Relaxed structures: ZnO/Mg0.25Cd0.125Zn0.625O on GaN(10−10)

Each layer is strained to the substrate's lattice, and an alloy is one quasirandom cell.

A superlattice of the two layers (Cd4Mg8O64Zn52), relaxed in r2SCAN:
128
Lattice="10.362 0 0 0 6.364 0 0 0 23.004" pbc="T T T"
O 0.639 1.586 0.885
Zn 3.89 1.571 0.945
O 5.88 1.585 0.861
Zn 9.036 1.577 0.88
O 0.705 4.768 0.918
Zn 9.103 4.76 0.945
Zn 3.797 4.788 0.983
O 5.76 4.771 1.132
Zn 1.276 0.017 1.89
Zn 6.448 3.139 1.945
Zn 1.281 3.155 1.887
O 3.249 3.153 1.924
O 8.427 3.166 1.881
O 8.427 6.354 1.882
O 3.238 0.027 1.964
Zn 6.449 0.036 1.954
O 0.648 0 3.755
Zn 3.865 0.005 3.809
O 5.84 0.015 3.812
O 0.653 3.175 3.752
Zn 3.859 3.175 3.789
O 5.835 3.163 3.805
Zn 9.043 3.172 3.757
Zn 9.04 6.358 3.759
Zn 1.264 1.586 4.745
O 8.435 1.584 4.749
Zn 1.266 4.77 4.732
O 8.429 4.764 4.741
O 3.234 1.593 4.771
Zn 6.464 1.592 4.789
O 3.24 4.768 4.757
Zn 6.454 4.768 4.754
O 0.652 1.589 6.613
Zn 3.859 1.588 6.626
O 5.832 1.592 6.638
Zn 9.045 1.586 6.62
O 0.651 4.777 6.602
Zn 3.86 4.781 6.618
O 5.836 4.779 6.619
Zn 9.042 4.776 6.613
O 3.24 0 7.598
Zn 6.453 0.001 7.601
Zn 1.267 3.186 7.584
O 3.237 3.187 7.575
Zn 6.456 3.19 7.587
O 8.428 3.183 7.591
Zn 1.267 6.362 7.593
O 8.427 6.362 7.605
O 0.648 3.183 9.449
Zn 3.862 3.188 9.427
O 5.836 3.183 9.447
O 0.652 0.005 9.464
Zn 3.853 0.006 9.465
O 5.83 0.013 9.462
Zn 9.043 0.006 9.474
Zn 9.042 3.181 9.457
Zn 1.264 1.6 10.447
O 3.24 1.614 10.407
Zn 6.447 1.603 10.44
Zn 1.262 4.77 10.442
O 3.236 4.761 10.403
Zn 6.452 4.775 10.408
O 8.425 4.771 10.446
O 8.421 1.598 10.456
O 0.647 1.616 12.312
Zn 3.866 1.631 12.267
O 5.846 1.601 12.316
Zn 9.043 1.617 12.317
Zn 3.864 4.738 12.263
Zn 9.043 4.747 12.306
O 0.646 4.75 12.307
O 5.838 4.772 12.268
O 3.135 0.003 13.053
Mg 1.197 6.363 13.239
Zn 6.524 6.351 13.215
Mg 1.271 3.185 13.273
O 3.232 3.186 13.315
Zn 6.438 3.206 13.301
O 8.423 3.184 13.347
O 8.507 6.361 13.308
Cd 3.829 0.003 15.085
O 5.745 3.319 15.118
O 6.004 6.254 15.074
O 0.725 3.194 15.156
Mg 3.799 3.2 15.2
Zn 9.121 3.203 15.194
Zn 9.103 6.326 15.191
O 0.735 6.35 15.155
Zn 1.225 1.594 16.217
Cd 6.497 1.63 16.223
O 8.682 1.583 16.217
Zn 1.254 4.768 16.235
Mg 6.492 4.764 16.175
O 8.453 4.756 16.208
O 3.213 1.693 16.269
O 3.213 4.689 16.284
O 0.7 1.568 18.114
Zn 3.812 1.573 18.123
Zn 9.098 1.565 18.131
O 0.643 4.786 18.098
Zn 3.899 4.797 18.102
O 5.894 4.784 18.057
Zn 9.043 4.786 18.084
O 5.782 1.598 18.25
O 3.157 3.209 18.96
Mg 1.221 3.189 19.054
Zn 6.517 3.21 19.083
O 8.507 3.176 19.104
Mg 1.287 6.347 19.067
O 3.243 6.344 19.146
Zn 6.442 6.351 19.145
O 8.432 6.356 19.124
O 0.727 0.001 20.945
O 6.02 3.103 20.944
Mg 3.809 0.005 21.029
Zn 9.123 0.01 20.978
O 5.757 0.108 20.964
Zn 9.103 3.143 20.996
O 0.735 3.167 20.966
Cd 3.844 3.181 20.988
Zn 1.254 1.574 22.023
Mg 6.502 1.574 21.994
O 8.462 1.562 21.997
Zn 1.227 4.775 22.023
O 8.697 4.765 22.023
O 3.207 1.473 22.134
Cd 6.516 4.822 22.126
O 3.208 4.893 22.135
